Relaxed structures from a DFT study of interstitial H in amorphous In-Ga-Zn oxide (In:Ga:Zn = 1:2:1)

They can include metastable forms and reference structures, such as a clean host or a free molecule. Learned potentials proposed many of the starting structures, and made any amorphous part.

A periodic cell (Ga36HIn18O99Zn18, charge -1), relaxed in HSE06:
172
Lattice="13.0268 0 0 0 13.0268 0 0 0 13.0268" pbc="T T T"
O 12.851 3.727 0.036
Ga 10.372 8.148 0.239
O 8.445 12.866 0.155
O 8.232 5.332 0.56
O 12.393 8.532 0.649
O 4.882 9.299 0.587
O 10.225 9.985 0.552
O 7.072 2.536 0.661
Ga 11.995 10.38 0.73
Ga 8.619 1.51 0.756
Ga 11.315 3.088 0.905
Ga 1.811 5.958 0.864
O 2.737 4.4 0.977
O 0.31 11.677 0.969
Zn 8.776 11.194 1.088
O 1.737 1.303 1.248
O 3.079 7.219 1.426
Ga 0.092 0.447 1.484
O 4.297 2.33 1.508
O 7.428 9.852 1.7
O 9.72 7.338 1.829
O 11.769 1.647 1.941
O 10.819 4.55 1.963
O 0.482 6.299 2.014
Ga 9.27 5.531 2.051
Ga 3.848 3.994 2.341
Zn 5.678 8.969 2.333
In 3.419 0.504 2.414
O 5.642 4.475 2.375
Ga 8.421 8.505 2.549
O 8.531 1.543 2.607
In 6.401 2.248 2.627
O 6.908 7.457 2.62
Zn 12.73 8.063 2.57
O 11.998 10.156 2.737
O 2.948 11.543 2.74
O 5.532 0.303 2.887
O 9.5 11.663 2.917
In 0.912 11.033 3.017
Ga 2.711 7.834 3.128
In 12.534 4.938 3.193
O 1.338 8.997 3.184
Ga 6.5 5.819 3.269
O 0.29 0.09 3.436
O 4.224 8.754 3.528
O 8.244 5.202 3.635
Ga 9.114 0.209 3.741
Ga 10.536 10.429 3.818
Zn 11.918 1.512 3.885
O 9.459 8.905 4.038
O 3.237 3.943 4.105
O 12.09 6.99 4.197
O 3.16 0.964 4.394
In 3.456 10.36 4.535
Ga 5.93 12.613 4.518
O 6.085 2.66 4.648
Zn 1.242 3.728 4.608
O 2.274 6.781 4.604
O 11.239 3.145 4.699
O 5.529 6.226 4.738
O 10.575 0.452 4.816
O 7.68 0.136 4.872
H 10.327 2.876 4.91
O 5.463 10.899 4.851
Zn 4.214 2.4 5.116
Zn 3.719 5.563 5.088
O 1.585 11.13 5.11
Zn 10.36 7.422 5.216
In 1.445 0.231 5.314
Ga 0.551 7.005 5.363
Ga 8.548 4.739 5.501
O 11.171 10.749 5.518
O 8.614 2.923 5.737
O 1.062 2.268 5.839
O 10.13 5.557 5.799
Ga 7.155 1.687 5.852
Zn 11.674 4.417 6.117
O 5.551 0.448 6.15
O 0.425 5.311 6.153
O 0.34 8.424 6.448
O 3.665 9.234 6.412
Ga 5.997 6.487 6.49
Ga 11.161 12.995 6.501
In 5.956 9.963 6.646
In 0.158 10.463 6.595
O 12.948 12.588 6.739
O 7.366 5.339 6.837
O 9.611 8.189 6.89
O 4.292 5.829 6.996
O 7.787 10.864 7.028
O 3.947 2.5 7.085
In 9.863 10.18 7.066
Zn 3.161 7.446 7.241
O 2.601 0.299 7.32
O 11.071 1.626 7.33
Ga 2.037 2.278 7.395
O 6.226 8.06 7.368
Ga 4.398 0.68 7.508
Zn 9.326 2.372 7.496
O 7.713 1.19 7.624
O 9.993 12.171 7.7
Ga 8.164 12.453 7.926
O 12.149 4.02 8.033
Ga 0.699 5.147 8.086
Ga 3.314 9.955 8.132
O 2.142 3.948 8.162
O 1.587 6.78 8.166
O 11.818 9.885 8.196
O 1.671 10.676 8.217
O 4.878 10.943 8.181
Zn 4.21 4.265 8.255
Zn 12.959 8.094 8.434
Ga 12.201 2.243 8.602
O 11.52 6.763 8.631
Ga 9.951 7.679 8.615
O 0.912 1.705 8.841
O 9.196 3.72 8.825
In 1.376 12.619 8.916
O 5.919 3.543 8.99
In 7.456 4.967 9.02
Zn 10.72 5.036 9.017
O 3.652 8.361 9.048
O 4.868 0.527 9.265
Zn 5.585 8.002 9.32
O 8.891 6.477 9.514
O 9.699 9.302 9.647
O 7.66 12.11 9.648
Zn 6.008 11.124 9.719
In 6.344 1.838 9.995
O 3.509 5.119 10.044
O 6.126 6.294 10.025
O 12.698 12.339 9.956
O 0.656 5.078 10.07
In 11.431 10.67 10.074
O 11.342 1.95 10.205
Zn 2.071 3.759 10.189
In 2.243 6.939 10.204
O 0.599 8.229 10.302
O 6.535 9.277 10.464
In 9.545 2.881 10.826
O 8.116 1.367 10.887
Ga 8.356 9.208 10.892
O 2.397 12.462 10.858
Ga 4.12 0.019 10.981
O 10.695 4.617 10.967
Ga 11.818 0.432 11.104
Ga 4.832 5.708 11.148
O 10.38 12.275 11.103
O 7.877 4.285 11.202
Ga 8.544 12.536 11.299
O 5.197 11.657 11.442
In 9.156 6.024 11.611
O 4.912 1.556 11.667
In 12.477 5.409 11.711
O 3.854 7.203 11.679
O 2.46 2.753 11.774
O 12.571 10.303 11.831
O 8.114 10.742 11.935
Zn 1.353 11.258 12.007
Ga 0.435 8.512 12.102
O 11.047 6.824 12.206
O 8.707 7.988 12.204
O 1.137 6.604 12.303
O 5.236 4.379 12.397
O 12.85 0.948 12.532
In 6.227 10.235 12.521
O 2.023 9.441 12.563
Ga 4.103 2.872 12.701
Ga 1.066 2.334 12.853
O 9.916 2.493 12.929
Ga 7.041 4.147 12.86
Ga 3.443 8.388 13.021

A periodic cell (Ga36In18O99Zn18), relaxed in r2SCAN:
171
Lattice="13.0268 0 0 0 13.0268 0 0 0 13.0268" pbc="T T T"
Ga 1.234 2.593 0.092
O 12.835 3.832 0.119
Ga 3.381 8.237 0.071
O 8.471 12.875 0.18
Ga 10.377 8.107 0.284
O 8.101 5.387 0.443
O 7.055 2.546 0.645
O 4.889 9.101 0.589
Ga 8.622 1.536 0.747
O 10.201 9.932 0.682
O 12.373 8.456 0.779
Ga 11.987 10.335 0.796
Ga 11.316 3.087 0.906
O 0.304 11.67 0.932
Ga 1.522 5.854 1.099
Zn 8.781 11.218 1.117
O 2.33 4.212 1.173
Ga 0.088 0.464 1.422
O 1.751 1.325 1.365
O 4.297 2.316 1.476
O 2.937 7.058 1.52
O 7.41 9.851 1.681
O 11.721 1.626 1.931
O 9.707 7.265 1.873
O 10.608 4.485 1.974
Ga 9.071 5.5 1.956
Ga 3.701 3.926 2.332
In 3.445 0.482 2.44
O 5.466 4.489 2.397
Zn 5.687 8.953 2.353
O 0.356 6.127 2.452
Ga 8.434 8.513 2.544
O 8.526 1.629 2.6
In 6.388 2.307 2.638
O 6.929 7.438 2.617
Zn 12.757 8.101 2.675
O 2.996 11.508 2.745
O 12.021 10.185 2.796
O 5.57 0.323 2.907
O 9.513 11.743 2.932
In 0.942 11.054 3.024
Ga 6.392 5.821 3.242
Ga 2.736 7.798 3.206
O 1.375 8.992 3.237
O 0.311 0.082 3.429
O 8.105 5.079 3.537
In 11.798 5.28 3.486
O 4.252 8.726 3.542
Ga 9.175 0.331 3.731
Zn 12.027 1.619 3.839
Ga 10.527 10.495 3.834
O 9.453 8.956 4.035
O 3.118 3.936 4.142
O 12.425 3.47 4.306
O 3.166 0.963 4.422
O 12.055 7.223 4.375
Ga 6.031 12.571 4.497
In 3.496 10.356 4.551
O 6.06 2.701 4.684
O 5.499 6.255 4.743
O 10.656 0.653 4.769
O 2.338 6.824 4.751
O 5.544 10.855 4.822
O 7.755 0.161 4.893
Zn 1.288 3.768 4.877
Zn 3.746 5.505 5.129
O 1.612 11.129 5.14
Zn 4.208 2.38 5.151
In 1.44 0.23 5.333
Ga 8.597 4.635 5.339
O 10.345 5.297 5.29
Zn 10.356 7.519 5.282
Ga 0.605 7.037 5.465
O 11.15 10.874 5.541
O 8.617 2.859 5.722
Ga 7.133 1.689 5.87
O 1.079 2.213 5.996
O 5.608 0.385 6.141
Zn 11.745 3.997 6.124
O 0.468 5.264 6.071
Ga 11.193 0.004 6.42
O 3.719 9.214 6.418
Ga 6.086 6.45 6.469
O 0.343 8.454 6.538
In 6.006 9.925 6.644
In 0.196 10.496 6.644
O 7.56 5.388 6.728
O 12.956 12.609 6.805
O 9.614 8.202 6.893
O 4.389 5.768 7.019
O 11.199 1.786 7.144
O 4.009 2.407 7.126
In 9.908 10.232 7.134
O 7.835 10.862 7.06
Zn 3.245 7.4 7.199
O 2.633 0.206 7.361
Zn 9.375 2.348 7.444
O 6.291 8.016 7.381
Ga 4.438 0.548 7.498
Ga 2.124 2.183 7.491
O 7.696 1.223 7.693
O 10.019 12.303 7.685
Ga 8.181 12.469 7.936
O 12.231 4.006 8.034
Ga 0.774 5.111 8.057
O 1.631 6.751 8.101
O 2.193 3.903 8.159
Ga 3.356 9.912 8.152
O 11.83 9.933 8.24
O 4.923 10.908 8.19
Zn 4.271 4.2 8.258
O 1.697 10.612 8.283
Zn 12.996 8.097 8.486
Ga 12.281 2.198 8.579
O 11.542 6.752 8.559
Ga 9.978 7.686 8.622
O 9.277 3.713 8.755
O 0.978 1.66 8.944
O 6 3.494 8.909
In 7.503 4.939 8.97
Zn 10.766 5.03 8.973
O 3.701 8.296 9.042
In 1.457 12.564 9.019
O 4.92 0.424 9.25
Zn 5.641 7.947 9.315
O 8.903 6.479 9.48
O 9.718 9.308 9.634
Zn 6.066 11.055 9.735
O 7.682 12.117 9.662
In 6.482 1.716 9.808
O 3.562 5.061 9.997
O 11.368 1.856 10.129
O 0.745 5.08 10.073
O 6.176 6.252 10.054
Zn 2.122 3.705 10.22
In 2.289 6.89 10.165
In 11.455 10.67 10.156
O 12.869 12.245 10.217
O 0.598 8.104 10.357
O 6.579 9.22 10.462
In 9.607 2.847 10.78
O 8.182 1.345 10.892
O 10.725 4.608 10.911
Ga 8.394 9.199 10.903
O 2.495 12.363 10.915
Ga 4.221 12.944 10.993
O 7.924 4.239 11.114
Ga 4.843 5.664 11.14
Ga 11.922 0.461 11.201
O 10.447 12.297 11.161
Ga 8.588 12.524 11.329
O 5.274 11.549 11.473
O 5.059 1.451 11.612
In 9.152 6.024 11.569
In 12.483 5.404 11.667
O 3.795 7.094 11.715
O 2.548 2.765 11.843
O 12.524 10.148 11.904
O 8.156 10.729 11.948
Zn 1.333 11.192 12.02
O 11.043 6.831 12.184
O 8.711 7.985 12.232
Ga 0.413 8.415 12.181
O 5.223 4.329 12.388
O 1.026 6.553 12.504
O 12.916 1.121 12.594
Ga 4.254 2.718 12.629
O 1.996 9.354 12.633
In 6.266 10.108 12.572
Ga 7.043 4.091 12.732
O 9.914 2.529 12.904
